Relaxed surfaces of ZrNiGe (Pnma)

Miller indices refer to the conventional cell with roughly a = 6.5 Å, b = 3.9 Å, c = 7.3 Å. A slab's termination, or an adsorbate's site, needn't be the most stable one. Unless it was free, the lattice is the bulk crystal's, which may come from another functional.

A (100) slab (16 Ge, 16 Ni and 16 Zr atoms), relaxed in r2SCAN:
48
Lattice="3.8789 0 0 0 14.6567 0 0 0 28.3366" pbc="T T F"
Zr 2.909 1.981 7.767
Zr 0.97 4.885 7.755
Ni 0.97 0.54 8.839
Ge 2.909 6.411 8.835
Ge 2.909 13.845 9.001
Ni 0.97 7.777 9.109
Ge 0.97 10.271 9.406
Ge 0.97 2.874 9.479
Ni 2.909 4.138 9.994
Ni 2.909 11.423 10.056
Zr 2.909 8.739 10.667
Zr 2.909 1.377 10.847
Zr 0.97 5.882 10.947
Zr 0.97 13.211 10.875
Ni 0.97 10.522 11.849
Ni 0.97 3.18 11.884
Ge 2.909 4.492 12.438
Ge 2.909 11.821 12.423
Ge 0.97 8.133 12.634
Ge 0.97 0.755 12.683
Ni 2.909 6.856 13.183
Ni 2.909 14.165 13.214
Zr 2.909 9.576 14.032
Zr 2.909 2.244 14.068
Zr 0.97 5.081 14.305
Zr 0.97 12.413 14.269
Ni 0.97 0.492 15.122
Ni 0.97 7.8 15.154
Ge 2.909 6.524 15.703
Ge 2.909 13.902 15.653
Ge 0.97 2.836 15.913
Ge 0.97 10.165 15.899
Ni 2.909 4.135 16.488
Ni 2.909 11.477 16.453
Zr 2.909 8.775 17.39
Zr 2.909 1.445 17.462
Zr 0.97 13.279 17.49
Zr 0.97 5.917 17.67
Ni 0.97 3.233 18.28
Ni 0.97 10.518 18.342
Ge 2.909 4.385 18.931
Ge 2.909 11.783 18.858
Ni 2.909 6.88 19.228
Ge 0.97 0.812 19.336
Ge 0.97 8.246 19.501
Ni 2.909 14.116 19.498
Zr 2.909 9.772 20.582
Zr 0.97 12.676 20.57
